Relaxed surfaces of Sn3SbSe6 (P21/m)

Miller indices refer to the conventional cell with roughly a = 9.3 Å, b = 4.0 Å, c = 14.7 Å, beta = 90.3°. A slab's termination, or an adsorbate's site, needn't be the most stable one. Unless it was free, the lattice is the bulk crystal's, which may come from another functional.

A (10-3) slab (6 Sb, 36 Se and 18 Sn atoms), relaxed in r2SCAN+rVV10 with the first 28 atoms held:
60
Lattice="3.9315 0 0 0 32.6026 0 0 0 28.4774" pbc="T T F"
Se 0.983 0.269 11.399
Se 0.983 12.923 11.506
Se 0.983 26.246 11.487
Se 2.949 29.48 11.521
Sn 2.949 14.804 11.719
Se 0.983 16.927 11.791
Sb 2.949 19.306 12.627
Se 0.983 21.186 12.819
Sn 2.949 24.989 12.971
Sn 2.949 31.797 12.953
Sn 0.983 2.592 13.068
Sn 0.983 28.386 13.087
Se 2.949 6.395 13.221
Sb 0.983 8.275 13.413
Se 2.949 10.654 14.249
Sn 0.983 12.777 14.321
Se 2.949 14.658 14.534
Se 0.983 30.704 14.519
Se 2.949 1.335 14.552
Se 2.949 27.312 14.641
Se 0.983 17.468 15.747
Se 0.983 24.094 15.658
Se 0.983 4.145 15.765
Se 2.949 20.701 15.78
Sn 2.949 6.026 15.978
Se 0.983 8.149 16.05
Sb 2.949 10.527 16.886
Se 0.983 12.407 17.078
Se 2.949 5.533 7.144
Se 0.983 2.219 7.169
Se 0.983 8.872 7.198
Sn 2.949 1.039 8.694
Sn 0.983 4.408 8.664
Sn 2.949 7.747 8.679
Sn 0.983 11.104 8.904
Se 2.949 15.26 8.991
Sb 0.983 17.194 9.225
Se 2.949 19.367 10.008
Sn 0.983 21.792 10.133
Se 2.949 3.315 10.246
Se 0.983 6.633 10.237
Se 2.949 23.532 10.162
Se 2.949 9.891 10.373
Sn 2.949 16.323 17.248
Sn 2.949 23.052 17.201
Sn 0.983 19.677 17.374
Sn 0.983 26.475 17.449
Sb 0.983 31.874 17.591
Se 2.949 30.063 17.768
Se 2.949 2.126 18.25
Sn 0.983 4.092 18.537
Se 2.949 5.935 18.749
Se 0.983 21.926 18.781
Se 2.949 25.152 18.809
Se 2.949 18.555 18.885
Se 0.983 27.834 20.103
Se 0.983 32.238 20.181
Sn 2.949 29.541 20.585
Sb 2.949 1.645 20.82
Se 0.983 3.643 21.117

A (10-2) slab (4 Sb, 24 Se and 12 Sn atoms), relaxed in r2SCAN+rVV10 with the first 18 atoms held:
40
Lattice="3.9315 0 0 0 24.202 0 0 0 24.187" pbc="T T F"
Sn 2.949 3.387 10.075
Se 2.949 12.474 10.057
Se 0.983 19.445 10.332
Se 0.983 9.284 10.593
Sn 2.949 17.342 10.634
Se 0.983 23.818 10.595
Sb 2.949 21.933 10.736
Se 0.983 15.453 10.756
Se 2.949 5.967 11.31
Se 0.983 2.978 12.877
Se 2.949 17.693 13.431
Sb 0.983 11.213 13.451
Se 2.949 9.329 13.593
Sn 0.983 15.805 13.553
Se 2.949 23.862 13.594
Se 2.949 13.702 13.855
Sn 0.983 5.558 14.112
Se 0.983 20.673 14.13
Se 0.983 10.847 7.155
Se 2.949 1.468 7.584
Se 2.949 7.554 7.841
Sb 0.983 19.257 7.761
Sn 0.983 23.945 7.836
Se 2.949 17.31 7.868
Se 2.949 21.526 8.151
Se 0.983 4.353 8.421
Sn 0.983 13.346 8.371
Sn 2.949 10.023 8.839
Sn 0.983 6.735 9.584
Sn 2.949 2.209 14.603
Sn 0.983 23.124 15.348
Se 2.949 4.592 15.766
Sn 2.949 19.801 15.816
Se 0.983 11.621 16.036
Se 0.983 1.391 16.346
Se 0.983 15.837 16.319
Sn 2.949 9.202 16.351
Sb 2.949 13.889 16.426
Se 0.983 7.476 16.603
Se 2.949 22.299 17.032
